Relaxed structures from a DFT study of these cases:
- a 2-atom Ti cluster on θ-TaN(0001), with a full layer of NH in the places of the next N
- a single Ti adatom on θ-TaN(0001), with a full layer of NH in the places of the next N
- a 3-atom Ti cluster on θ-TaN(0001), with a full layer of NH in the places of the next N

They can include metastable forms and reference structures, such as a clean host or a free molecule. Learned potentials proposed many of the starting structures, and made any amorphous part.

A slab (H12N48Ta48Ti), relaxed in PBEsol with the first 36 atoms held:
109
Lattice="10.1499 0 0 -5.0749 8.79 0 0 0 29.4" pbc="T T F"
Ta 0 0 2
Ta 5.075 0 2
Ta 2.537 1.465 2
Ta 7.612 1.465 2
Ta 0 2.93 2
Ta 5.075 2.93 2
Ta -2.538 4.395 2
Ta 2.537 4.395 2
Ta 0 5.86 2
Ta 5.075 5.86 2
Ta -2.538 7.325 2
Ta 2.537 7.325 2
N 3.383 0 3.44
N 8.458 0 3.44
N 0.846 1.465 3.44
N 5.921 1.465 3.44
N -1.692 2.93 3.44
N 3.383 2.93 3.44
N 0.846 4.395 3.44
N 5.921 4.395 3.44
N -1.692 5.86 3.44
N 3.383 5.86 3.44
N -4.229 7.325 3.44
N 0.846 7.325 3.44
Ta 0 0 4.88
Ta 5.075 0 4.88
Ta 2.537 1.465 4.88
Ta 7.612 1.465 4.88
Ta 0 2.93 4.88
Ta 5.075 2.93 4.88
Ta -2.538 4.395 4.88
Ta 2.537 4.395 4.88
Ta 0 5.86 4.88
Ta 5.075 5.86 4.88
Ta -2.538 7.325 4.88
Ta 2.537 7.325 4.88
N 3.383 0 6.309
N 8.457 0.001 6.308
N 0.846 1.465 6.307
N 5.92 1.465 6.311
N 3.383 2.93 6.309
N 8.457 2.929 6.309
N 0.847 4.397 6.309
N 5.92 4.394 6.309
N -1.691 5.86 6.309
N 3.384 5.86 6.309
N -4.228 7.323 6.309
N 0.845 7.326 6.309
Ta 5.074 0 7.761
Ta 2.537 1.465 7.761
Ta 7.612 1.465 7.76
Ta -0.001 2.931 7.751
Ta 5.074 2.93 7.761
Ta -2.537 4.394 7.758
Ta 2.539 4.394 7.758
Ta -0.001 5.861 7.757
Ta 5.074 5.859 7.757
Ta -2.536 7.326 7.758
Ta 2.538 7.327 7.758
Ta 5.074 8.789 7.751
N 0.834 1.465 9.144
N 3.383 0.007 9.165
N 8.46 0.007 9.156
N 5.932 1.465 9.173
N 3.383 2.923 9.165
N 8.46 2.923 9.156
N 0.844 4.388 9.159
N 5.926 4.401 9.163
N -1.697 5.857 9.161
N 3.378 5.863 9.161
N -4.231 7.332 9.159
N 0.851 7.32 9.163
Ta 2.513 1.465 10.633
Ta 7.588 1.465 10.633
Ta 0.011 2.949 10.605
Ta 5.079 2.932 10.622
Ta -2.536 4.394 10.61
Ta 2.538 4.394 10.615
Ta 0.001 5.857 10.615
Ta 5.076 5.863 10.615
Ta -2.537 7.327 10.615
Ta 2.539 7.326 10.609
Ta -5.064 8.771 10.605
Ta 0.004 8.788 10.622
N 3.387 2.935 11.848
N 0.857 4.411 11.849
N -4.218 7.309 11.849
N -1.688 8.785 11.848
N 0.86 1.465 11.908
N 5.901 1.465 11.863
N 5.927 4.395 11.853
N -1.688 5.859 11.851
N 3.387 5.861 11.851
N 0.852 7.325 11.853
N 8.492 0.028 11.979
N -1.659 2.903 11.979
H -2.007 3.525 12.735
H 3.066 8.191 12.73
H 3.361 0.025 12.867
Ti -0.677 1.465 12.904
H 5.887 1.466 12.883
H 3.361 2.906 12.867
H 0.867 4.386 12.869
H 5.881 4.427 12.872
H 3.382 5.805 12.87
H -1.692 5.915 12.87
H -4.207 7.334 12.869
H 0.806 7.294 12.872
H -0.606 1.47 14.699

A slab (H12N48Ta48Ti, net moment 2.6 μB), relaxed in r2SCAN+rVV10 with the first 36 atoms held:
109
Lattice="10.1499 0 0 -5.0749 8.79 0 0 0 29.4" pbc="T T F"
Ta 0 0 2
Ta 5.075 0 2
Ta 2.537 1.465 2
Ta 7.612 1.465 2
Ta 0 2.93 2
Ta 5.075 2.93 2
Ta -2.538 4.395 2
Ta 2.537 4.395 2
Ta 0 5.86 2
Ta 5.075 5.86 2
Ta -2.538 7.325 2
Ta 2.537 7.325 2
N 3.383 0 3.44
N 8.458 0 3.44
N 0.846 1.465 3.44
N 5.921 1.465 3.44
N -1.692 2.93 3.44
N 3.383 2.93 3.44
N 0.846 4.395 3.44
N 5.921 4.395 3.44
N -1.692 5.86 3.44
N 3.383 5.86 3.44
N -4.229 7.325 3.44
N 0.846 7.325 3.44
Ta 0 0 4.88
Ta 5.075 0 4.88
Ta 2.537 1.465 4.88
Ta 7.612 1.465 4.88
Ta 0 2.93 4.88
Ta 5.075 2.93 4.88
Ta -2.538 4.395 4.88
Ta 2.537 4.395 4.88
Ta 0 5.86 4.88
Ta 5.075 5.86 4.88
Ta -2.538 7.325 4.88
Ta 2.537 7.325 4.88
N 3.383 0.001 6.316
N 8.457 0.001 6.314
N 0.846 1.465 6.314
N 5.92 1.465 6.318
N 3.383 2.929 6.316
N 8.457 2.929 6.314
N 0.847 4.397 6.315
N 5.92 4.394 6.315
N -1.692 5.86 6.314
N 3.383 5.86 6.314
N -4.228 7.323 6.315
N 0.845 7.326 6.315
Ta 5.075 -0.001 7.773
Ta 2.536 1.465 7.773
Ta 7.612 1.465 7.772
Ta -0.001 2.931 7.762
Ta 5.075 2.931 7.773
Ta -2.536 4.394 7.769
Ta 2.538 4.394 7.77
Ta -0.001 5.86 7.768
Ta 5.074 5.86 7.768
Ta -2.537 7.326 7.77
Ta 2.538 7.326 7.769
Ta 5.074 8.789 7.762
N 3.38 0.004 9.184
N 8.459 0.006 9.173
N 0.834 1.465 9.161
N 5.934 1.465 9.192
N 3.381 2.925 9.184
N 8.459 2.924 9.173
N 0.844 4.389 9.176
N 5.926 4.398 9.181
N -1.697 5.857 9.178
N 3.378 5.863 9.178
N -4.231 7.331 9.176
N 0.852 7.321 9.18
Ta 5.088 2.946 10.648
Ta 0.009 2.952 10.629
Ta -2.534 4.399 10.634
Ta 2.533 4.396 10.64
Ta 0.004 5.855 10.64
Ta 5.079 5.865 10.64
Ta -2.542 7.324 10.64
Ta 2.541 7.321 10.634
Ta 0.012 8.774 10.647
Ta 5.084 8.768 10.63
Ta 2.49 1.464 10.66
Ta 7.586 1.465 10.658
N 3.394 0.006 11.869
N 0.856 1.465 11.942
N 5.89 1.464 11.887
N 3.393 2.924 11.869
N 0.858 4.41 11.877
N 5.929 4.395 11.88
N -1.685 5.864 11.878
N 3.39 5.856 11.878
N -4.217 7.31 11.878
N 0.853 7.326 11.88
N 8.494 0.031 12.024
N -1.656 2.899 12.024
H -1.997 3.513 12.774
H 3.079 8.207 12.775
H 3.379 0.045 12.88
Ti -0.673 1.464 12.947
H 5.86 1.463 12.899
H 3.377 2.886 12.88
H 0.871 4.393 12.889
H 5.876 4.41 12.89
H 3.387 5.799 12.889
H -1.688 5.92 12.889
H -4.205 7.327 12.89
H 0.799 7.313 12.89
H -0.605 1.455 14.735

A slab (H12N48Ta48Ti), relaxed in RPBE with the first 36 atoms held:
109
Lattice="10.1499 0 0 -5.0749 8.79 0 0 0 29.4" pbc="T T F"
Ta 0 0 2
Ta 5.075 0 2
Ta 2.537 1.465 2
Ta 7.612 1.465 2
Ta 0 2.93 2
Ta 5.075 2.93 2
Ta -2.538 4.395 2
Ta 2.537 4.395 2
Ta 0 5.86 2
Ta 5.075 5.86 2
Ta -2.538 7.325 2
Ta 2.537 7.325 2
N 3.383 0 3.44
N 8.458 0 3.44
N 0.846 1.465 3.44
N 5.921 1.465 3.44
N -1.692 2.93 3.44
N 3.383 2.93 3.44
N 0.846 4.395 3.44
N 5.921 4.395 3.44
N -1.692 5.86 3.44
N 3.383 5.86 3.44
N -4.229 7.325 3.44
N 0.846 7.325 3.44
Ta 0 0 4.88
Ta 5.075 0 4.88
Ta 2.537 1.465 4.88
Ta 7.612 1.465 4.88
Ta 0 2.93 4.88
Ta 5.075 2.93 4.88
Ta -2.538 4.395 4.88
Ta 2.537 4.395 4.88
Ta 0 5.86 4.88
Ta 5.075 5.86 4.88
Ta -2.538 7.325 4.88
Ta 2.537 7.325 4.88
N 3.383 0 6.337
N 8.457 0.001 6.336
N 0.846 1.465 6.335
N 5.92 1.465 6.339
N 3.383 2.93 6.337
N 8.457 2.929 6.336
N 0.847 4.397 6.336
N 5.92 4.394 6.336
N -1.692 5.86 6.336
N 3.384 5.86 6.336
N -4.228 7.323 6.336
N 0.845 7.326 6.336
Ta 5.075 0 7.817
Ta 10.149 -0.001 7.808
Ta 2.537 1.465 7.816
Ta 7.612 1.465 7.817
Ta -0.001 2.931 7.808
Ta 5.074 2.93 7.817
Ta -2.537 4.394 7.813
Ta 2.538 4.394 7.814
Ta -0.001 5.861 7.813
Ta 5.074 5.859 7.813
Ta -2.536 7.326 7.814
Ta 2.538 7.326 7.813
N 3.384 0.007 9.248
N 8.46 0.007 9.238
N 0.834 1.465 9.228
N 3.384 2.923 9.248
N 8.46 2.923 9.238
N 0.843 4.387 9.242
N 5.926 4.401 9.246
N -1.697 5.857 9.243
N 3.378 5.863 9.243
N -4.232 7.333 9.242
N 0.851 7.32 9.246
N 5.933 1.465 9.257
Ta 2.514 1.465 10.744
Ta 0.009 2.948 10.72
Ta 5.079 2.933 10.734
Ta -2.536 4.394 10.72
Ta 2.538 4.393 10.727
Ta 0.001 5.858 10.727
Ta 5.076 5.862 10.727
Ta -2.537 7.327 10.727
Ta 2.539 7.326 10.721
Ta 0.004 8.787 10.734
Ta 5.083 8.772 10.72
Ta 7.589 1.465 10.751
N 5.9 1.465 12.003
N 3.387 2.935 11.985
N 0.858 4.413 11.986
N 5.928 4.395 11.991
N -1.688 5.86 11.987
N 3.387 5.86 11.987
N -4.216 7.307 11.986
N 0.853 7.325 11.991
N -1.688 8.785 11.986
N 8.495 0.029 12.142
N 0.866 1.465 12.057
N -1.655 2.901 12.142
H -2.003 3.521 12.89
H 3.071 8.197 12.888
H 3.365 0.022 13.002
H 5.883 1.465 13.02
H 3.365 2.908 13.002
H 0.871 4.397 13.004
H 5.884 4.427 13.007
H 3.381 5.806 13.004
H -1.694 5.914 13.004
H -4.204 7.323 13.004
H 0.809 7.293 13.007
Ti -0.658 1.465 13.084
H -0.561 1.468 14.887

A slab (H12N48Ta48Ti2), relaxed in PBEsol with the first 36 atoms held:
110
Lattice="10.1499 0 0 -5.0749 8.79 0 0 0 29.4" pbc="T T F"
Ta 0 0 2
Ta 5.075 0 2
Ta 2.537 1.465 2
Ta 7.612 1.465 2
Ta 0 2.93 2
Ta 5.075 2.93 2
Ta -2.538 4.395 2
Ta 2.537 4.395 2
Ta 0 5.86 2
Ta 5.075 5.86 2
Ta -2.538 7.325 2
Ta 2.537 7.325 2
N 3.383 0 3.44
N 8.458 0 3.44
N 0.846 1.465 3.44
N 5.921 1.465 3.44
N -1.692 2.93 3.44
N 3.383 2.93 3.44
N 0.846 4.395 3.44
N 5.921 4.395 3.44
N -1.692 5.86 3.44
N 3.383 5.86 3.44
N -4.229 7.325 3.44
N 0.846 7.325 3.44
Ta 0 0 4.88
Ta 5.075 0 4.88
Ta 2.537 1.465 4.88
Ta 7.612 1.465 4.88
Ta 0 2.93 4.88
Ta 5.075 2.93 4.88
Ta -2.538 4.395 4.88
Ta 2.537 4.395 4.88
Ta 0 5.86 4.88
Ta 5.075 5.86 4.88
Ta -2.538 7.325 4.88
Ta 2.537 7.325 4.88
N 3.382 0.001 6.31
N 8.458 0 6.312
N 0.845 1.464 6.313
N 5.922 1.467 6.312
N -1.691 2.929 6.311
N 3.384 2.929 6.311
N 0.846 4.391 6.309
N 5.92 4.395 6.312
N -1.694 5.86 6.308
N 3.383 5.861 6.31
N 0.846 7.328 6.309
N 5.919 7.325 6.311
Ta 0.003 5.858 7.74
Ta 5.074 0.005 7.755
Ta 10.148 0 7.762
Ta 2.539 1.465 7.76
Ta 7.615 1.465 7.762
Ta 0 2.926 7.761
Ta 5.076 2.931 7.758
Ta -2.536 4.394 7.755
Ta 2.538 4.395 7.755
Ta 5.075 5.861 7.76
Ta -2.538 7.326 7.754
Ta 2.537 7.325 7.76
N -1.683 5.859 9.133
N 0.831 7.328 9.146
N 3.385 0.001 9.161
N 0.847 1.476 9.18
N 5.927 1.458 9.171
N -1.688 2.93 9.169
N 3.383 2.934 9.169
N 0.843 4.388 9.153
N 5.932 4.393 9.169
N 3.379 5.859 9.169
N -4.222 7.329 9.171
N 3.374 8.785 9.174
Ta 5.083 0.029 10.625
Ta 2.543 1.472 10.623
Ta 7.619 1.454 10.623
Ta 0.016 2.896 10.641
Ta 5.08 2.934 10.624
Ta 2.547 4.391 10.608
Ta 7.604 4.392 10.622
Ta 0.023 5.863 10.572
Ta 5.077 5.859 10.62
Ta -2.551 7.336 10.621
Ta 2.514 7.325 10.636
Ta 5.075 8.788 10.629
N 0.863 1.442 11.877
N 5.934 1.485 11.869
N 3.387 2.933 11.862
N 0.813 4.378 11.94
N 5.908 4.407 11.856
N -1.705 5.885 11.853
N 3.377 5.854 11.853
N 0.851 7.337 11.896
N 5.907 7.315 11.859
N 3.387 8.789 11.865
N -1.688 2.984 12.008
N -1.672 8.738 11.999
H 2.998 0.571 12.724
H 8.034 2.338 12.704
H 1.538 4.563 12.662
H 0.813 1.453 12.897
H 5.888 1.458 12.889
H 3.427 2.983 12.881
H 5.933 4.428 12.876
H 3.399 5.905 12.873
Ti -0.704 7.186 12.908
H -4.205 7.291 12.878
H 3.361 8.711 12.882
Ti -0.889 4.586 12.961
H 0.255 5.809 13.862
H -1.692 5.754 14.225

A slab (H12N48Ta48Ti2, net moment 3.9 μB), relaxed in r2SCAN+rVV10 with the first 36 atoms held:
110
Lattice="10.1499 0 0 -5.0749 8.79 0 0 0 29.4" pbc="T T F"
Ta 0 0 2
Ta 5.075 0 2
Ta 2.537 1.465 2
Ta 7.612 1.465 2
Ta 0 2.93 2
Ta 5.075 2.93 2
Ta -2.538 4.395 2
Ta 2.537 4.395 2
Ta 0 5.86 2
Ta 5.075 5.86 2
Ta -2.538 7.325 2
Ta 2.537 7.325 2
N 3.383 0 3.44
N 8.458 0 3.44
N 0.846 1.465 3.44
N 5.921 1.465 3.44
N -1.692 2.93 3.44
N 3.383 2.93 3.44
N 0.846 4.395 3.44
N 5.921 4.395 3.44
N -1.692 5.86 3.44
N 3.383 5.86 3.44
N -4.229 7.325 3.44
N 0.846 7.325 3.44
Ta 0 0 4.88
Ta 5.075 0 4.88
Ta 2.537 1.465 4.88
Ta 7.612 1.465 4.88
Ta 0 2.93 4.88
Ta 5.075 2.93 4.88
Ta -2.538 4.395 4.88
Ta 2.537 4.395 4.88
Ta 0 5.86 4.88
Ta 5.075 5.86 4.88
Ta -2.538 7.325 4.88
Ta 2.537 7.325 4.88
N 3.382 -0.001 6.317
N 8.458 -0.001 6.317
N 0.845 1.464 6.318
N 5.921 1.467 6.316
N -1.691 2.931 6.317
N 3.383 2.929 6.316
N 0.846 4.392 6.316
N 5.92 4.395 6.318
N -1.694 5.861 6.316
N 3.383 5.86 6.317
N -4.23 7.325 6.318
N 0.846 7.326 6.316
Ta 5.072 0.003 7.765
Ta 2.538 1.464 7.769
Ta 7.614 1.465 7.769
Ta -0.001 2.927 7.769
Ta 5.075 2.931 7.768
Ta -2.537 4.395 7.768
Ta 2.537 4.395 7.767
Ta 0 5.858 7.757
Ta 5.075 5.86 7.773
Ta -2.538 7.326 7.771
Ta 2.536 7.324 7.771
Ta 5.073 8.788 7.772
N 0.848 1.473 9.191
N 5.924 1.46 9.182
N -1.688 2.935 9.181
N 3.379 2.934 9.183
N 0.842 4.393 9.174
N 5.933 4.393 9.186
N -1.683 5.862 9.168
N 3.379 5.86 9.186
N -4.221 7.327 9.191
N 0.829 7.324 9.167
N -1.693 8.787 9.18
N 3.376 8.781 9.186
Ta 5.084 0.035 10.638
Ta 2.538 1.472 10.641
Ta 7.614 1.454 10.635
Ta 5.075 2.933 10.644
Ta 2.547 4.396 10.634
Ta 7.598 4.403 10.649
Ta 0.022 5.861 10.611
Ta 5.076 5.857 10.647
Ta 0.018 2.896 10.652
Ta -2.559 7.324 10.657
Ta 2.517 7.324 10.659
Ta 5.075 8.787 10.652
N 8.458 0.002 11.883
N 0.859 1.442 11.896
N 5.934 1.486 11.884
N 3.383 2.932 11.887
N 5.908 4.396 11.885
N 3.38 5.855 11.882
N 0.85 7.327 11.946
N 5.904 7.319 11.891
N -1.691 2.931 11.982
N 0.813 4.382 12.018
N -1.694 5.858 11.979
N -1.666 8.754 12.037
H 3.007 0.599 12.74
H 1.548 4.441 12.738
H 8.168 2.408 12.816
H 0.799 1.469 12.906
H 5.933 1.475 12.897
H 3.442 2.969 12.898
H 5.914 4.4 12.897
H 3.402 5.904 12.893
Ti -0.696 7.255 12.902
H 5.898 7.309 12.903
H 3.362 8.748 12.894
Ti -0.865 4.418 13.01
H -0.488 5.939 14.231
H -1.149 3.556 14.544

A slab (H12N48Ta48Ti2), relaxed in RPBE with the first 36 atoms held:
110
Lattice="10.1499 0 0 -5.0749 8.79 0 0 0 29.4" pbc="T T F"
Ta 0 0 2
Ta 5.075 0 2
Ta 2.537 1.465 2
Ta 7.612 1.465 2
Ta 0 2.93 2
Ta 5.075 2.93 2
Ta -2.538 4.395 2
Ta 2.537 4.395 2
Ta 0 5.86 2
Ta 5.075 5.86 2
Ta -2.538 7.325 2
Ta 2.537 7.325 2
N 3.383 0 3.44
N 8.458 0 3.44
N 0.846 1.465 3.44
N 5.921 1.465 3.44
N -1.692 2.93 3.44
N 3.383 2.93 3.44
N 0.846 4.395 3.44
N 5.921 4.395 3.44
N -1.692 5.86 3.44
N 3.383 5.86 3.44
N -4.229 7.325 3.44
N 0.846 7.325 3.44
Ta 0 0 4.88
Ta 5.075 0 4.88
Ta 2.537 1.465 4.88
Ta 7.612 1.465 4.88
Ta 0 2.93 4.88
Ta 5.075 2.93 4.88
Ta -2.538 4.395 4.88
Ta 2.537 4.395 4.88
Ta 0 5.86 4.88
Ta 5.075 5.86 4.88
Ta -2.538 7.325 4.88
Ta 2.537 7.325 4.88
N 3.382 -0.001 6.338
N 8.459 -0.001 6.338
N 0.845 1.464 6.34
N 5.921 1.466 6.338
N -1.691 2.931 6.338
N 3.383 2.929 6.337
N 0.846 4.393 6.338
N 5.921 4.396 6.339
N -1.693 5.861 6.338
N 3.383 5.86 6.338
N -4.229 7.325 6.339
N 0.845 7.326 6.337
Ta 5.072 0.002 7.809
Ta 2.538 1.464 7.813
Ta 7.614 1.465 7.814
Ta -0.001 2.928 7.815
Ta 5.076 2.931 7.812
Ta -2.536 4.395 7.813
Ta 2.537 4.395 7.811
Ta 0 5.859 7.803
Ta 5.076 5.861 7.816
Ta -2.538 7.326 7.815
Ta 2.536 7.324 7.814
Ta 5.074 8.788 7.816
N 5.923 1.459 9.248
N -1.688 2.935 9.247
N 3.38 2.935 9.248
N 0.842 4.395 9.239
N -1.683 5.862 9.233
N 0.829 7.323 9.233
N -1.694 8.788 9.243
N 0.847 1.475 9.258
N 5.934 4.393 9.253
N 3.379 5.859 9.251
N -4.22 7.328 9.257
N 3.377 8.781 9.25
Ta 5.082 0.032 10.727
Ta 2.538 1.473 10.726
Ta 7.614 1.454 10.722
Ta 0.017 2.901 10.745
Ta 5.076 2.932 10.729
Ta 2.546 4.397 10.72
Ta 7.602 4.403 10.742
Ta 0.018 5.862 10.705
Ta 5.078 5.858 10.732
Ta -2.555 7.326 10.748
Ta 2.518 7.324 10.744
Ta -5.074 8.788 10.738
N 8.459 0 11.99
N 0.86 1.443 12.006
N 5.932 1.483 11.992
N 3.384 2.934 11.995
N 5.906 4.397 11.993
N 3.383 5.855 11.99
N 5.904 7.319 12
N 8.454 2.92 12.095
N 0.814 4.383 12.14
N -1.704 5.859 12.097
N 0.862 7.327 12.059
N -1.666 8.757 12.153
H 1.57 4.437 12.844
H 3.005 0.607 12.857
H 0.809 1.461 13.023
H 5.937 1.477 13.011
H 8.186 2.436 12.966
H 3.443 2.968 13.011
H 5.908 4.4 13.011
H 3.406 5.904 13.006
Ti -0.686 7.256 13.034
H 5.897 7.309 13.018
H 3.363 8.749 13.007
Ti -0.874 4.419 13.147
H -0.502 5.945 14.396
H -1.213 3.543 14.687

A slab (H12N48Ta48Ti3), relaxed in PBEsol with the first 36 atoms held:
111
Lattice="10.1499 0 0 -5.0749 8.79 0 0 0 29.4" pbc="T T F"
Ta 0 0 2
Ta 5.075 0 2
Ta 2.537 1.465 2
Ta 7.612 1.465 2
Ta 0 2.93 2
Ta 5.075 2.93 2
Ta -2.538 4.395 2
Ta 2.537 4.395 2
Ta 0 5.86 2
Ta 5.075 5.86 2
Ta -2.538 7.325 2
Ta 2.537 7.325 2
N 3.383 0 3.44
N 8.458 0 3.44
N 0.846 1.465 3.44
N 5.921 1.465 3.44
N -1.692 2.93 3.44
N 3.383 2.93 3.44
N 0.846 4.395 3.44
N 5.921 4.395 3.44
N -1.692 5.86 3.44
N 3.383 5.86 3.44
N -4.229 7.325 3.44
N 0.846 7.325 3.44
Ta 0 0 4.88
Ta 5.075 0 4.88
Ta 2.537 1.465 4.88
Ta 7.612 1.465 4.88
Ta 0 2.93 4.88
Ta 5.075 2.93 4.88
Ta -2.538 4.395 4.88
Ta 2.537 4.395 4.88
Ta 0 5.86 4.88
Ta 5.075 5.86 4.88
Ta -2.538 7.325 4.88
Ta 2.537 7.325 4.88
N 8.46 0 6.312
N 0.846 1.464 6.312
N 5.923 1.463 6.311
N -1.693 2.93 6.311
N 3.385 2.926 6.307
N 0.843 4.394 6.307
N 5.92 4.397 6.31
N -1.696 5.862 6.311
N 3.385 5.862 6.308
N -4.229 7.327 6.314
N 0.846 7.326 6.31
N -1.692 8.788 6.313
Ta 2.538 4.393 7.739
Ta -0.005 5.861 7.745
Ta 0 0.003 7.766
Ta 2.538 1.462 7.762
Ta 7.616 1.463 7.761
Ta -0.001 2.929 7.759
Ta 5.078 2.927 7.751
Ta 7.609 4.396 7.759
Ta 5.075 5.86 7.76
Ta -2.54 7.327 7.765
Ta 2.539 7.325 7.758
Ta -0.001 8.787 7.759
N 3.384 2.933 9.14
N 0.846 4.406 9.136
N 3.382 5.854 9.145
N 0.851 1.477 9.177
N 5.915 1.455 9.171
N -1.692 2.937 9.174
N 5.916 4.392 9.163
N -1.695 5.859 9.163
N -4.226 7.32 9.187
N 0.846 7.317 9.15
N -1.691 8.788 9.176
N 3.381 8.781 9.175
Ta 0.002 0.002 10.633
Ta 5.088 0.004 10.633
Ta 2.544 1.488 10.637
Ta 7.613 1.464 10.624
Ta 5.082 2.911 10.606
Ta 0.01 2.951 10.637
Ta 2.531 4.38 10.576
Ta 7.605 4.39 10.615
Ta -0.003 5.844 10.591
Ta 5.069 5.869 10.641
Ta -2.569 7.324 10.646
Ta 2.545 7.319 10.636
N 3.38 0.021 11.943
N 8.465 0.01 11.856
N 0.843 1.469 11.855
N 5.941 1.464 11.853
N 3.388 2.927 11.898
N 8.452 2.934 11.855
N 0.843 4.396 11.892
N 5.918 4.379 11.926
N 3.369 5.842 11.943
N 0.877 7.318 11.935
N 5.904 7.338 11.877
N -1.681 5.873 11.969
H -1.892 5.261 12.781
H 3.176 0.396 12.898
H 0.854 1.528 12.874
H 5.907 1.5 12.874
H 8.485 2.881 12.874
H 6.18 4.249 12.946
Ti 4.125 4.282 12.927
Ti 1.626 5.709 12.919
Ti -0.769 7.326 12.948
H 5.898 7.345 12.897
H 3.378 8.788 12.876
H 2.716 4.755 14.124
H 0.252 6.238 14.121
H 5.177 3.933 14.352
H -1.328 8.067 14.463

A slab (H12N48Ta48Ti3, net moment 3.9 μB), relaxed in r2SCAN+rVV10 with the first 36 atoms held:
111
Lattice="10.1499 0 0 -5.0749 8.79 0 0 0 29.4" pbc="T T F"
Ta 0 0 2
Ta 5.075 0 2
Ta 2.537 1.465 2
Ta 7.612 1.465 2
Ta 0 2.93 2
Ta 5.075 2.93 2
Ta -2.538 4.395 2
Ta 2.537 4.395 2
Ta 0 5.86 2
Ta 5.075 5.86 2
Ta -2.538 7.325 2
Ta 2.537 7.325 2
N 3.383 0 3.44
N 8.458 0 3.44
N 0.846 1.465 3.44
N 5.921 1.465 3.44
N -1.692 2.93 3.44
N 3.383 2.93 3.44
N 0.846 4.395 3.44
N 5.921 4.395 3.44
N -1.692 5.86 3.44
N 3.383 5.86 3.44
N -4.229 7.325 3.44
N 0.846 7.325 3.44
Ta 0 0 4.88
Ta 5.075 0 4.88
Ta 2.537 1.465 4.88
Ta 7.612 1.465 4.88
Ta 0 2.93 4.88
Ta 5.075 2.93 4.88
Ta -2.538 4.395 4.88
Ta 2.537 4.395 4.88
Ta 0 5.86 4.88
Ta 5.075 5.86 4.88
Ta -2.538 7.325 4.88
Ta 2.537 7.325 4.88
N 8.46 0 6.319
N 0.846 1.464 6.318
N 5.923 1.463 6.318
N -1.692 2.93 6.317
N 3.385 2.927 6.313
N 0.843 4.394 6.313
N 5.92 4.397 6.316
N -1.696 5.862 6.316
N 3.385 5.862 6.314
N -4.23 7.326 6.321
N 0.846 7.326 6.316
N -1.692 8.788 6.319
Ta 0 0.003 7.778
Ta 2.538 1.463 7.772
Ta 7.616 1.463 7.773
Ta -0.001 2.929 7.771
Ta 5.077 2.927 7.762
Ta 2.538 4.394 7.75
Ta 7.609 4.396 7.77
Ta -0.005 5.862 7.757
Ta 5.075 5.86 7.772
Ta -2.54 7.327 7.776
Ta 2.539 7.325 7.77
Ta -0.001 8.788 7.771
N 0.852 1.478 9.193
N 5.917 1.454 9.188
N -1.691 2.938 9.19
N 3.385 2.932 9.158
N 0.846 4.407 9.154
N 5.917 4.393 9.181
N -1.696 5.861 9.182
N 3.381 5.855 9.165
N -4.227 7.32 9.204
N 0.846 7.317 9.17
N -1.692 8.788 9.193
N 3.381 8.781 9.194
Ta 7.615 1.465 10.65
Ta 5.085 2.908 10.629
Ta 2.532 4.378 10.598
Ta 7.604 4.392 10.633
Ta -0.006 5.844 10.612
Ta 0.001 0.003 10.659
Ta 5.09 0.006 10.657
Ta 2.544 1.488 10.654
Ta 0.01 2.951 10.663
Ta 5.068 5.872 10.666
Ta -2.574 7.327 10.669
Ta 2.545 7.32 10.661
N 8.465 0.01 11.885
N 0.848 1.471 11.883
N 5.943 1.463 11.881
N 3.391 2.924 11.929
N 8.451 2.939 11.883
N 0.846 4.402 11.923
N 5.901 7.339 11.906
N 3.39 0.011 11.988
N 5.906 4.378 11.967
N 3.364 5.831 11.983
N -1.682 5.877 12.012
N 0.87 7.311 11.975
H -1.887 5.267 12.813
H 8.454 0 12.897
H 3.133 0.493 12.86
H 0.853 1.53 12.893
H 5.915 1.494 12.893
H -1.661 2.884 12.893
H 6.272 4.259 12.926
H 5.897 7.347 12.918
Ti 4.119 4.259 12.981
Ti 1.624 5.706 12.959
Ti -0.779 7.321 13.003
H 2.694 4.744 14.163
H 0.261 6.225 14.164
H 5.074 3.857 14.436
H -1.365 7.955 14.538
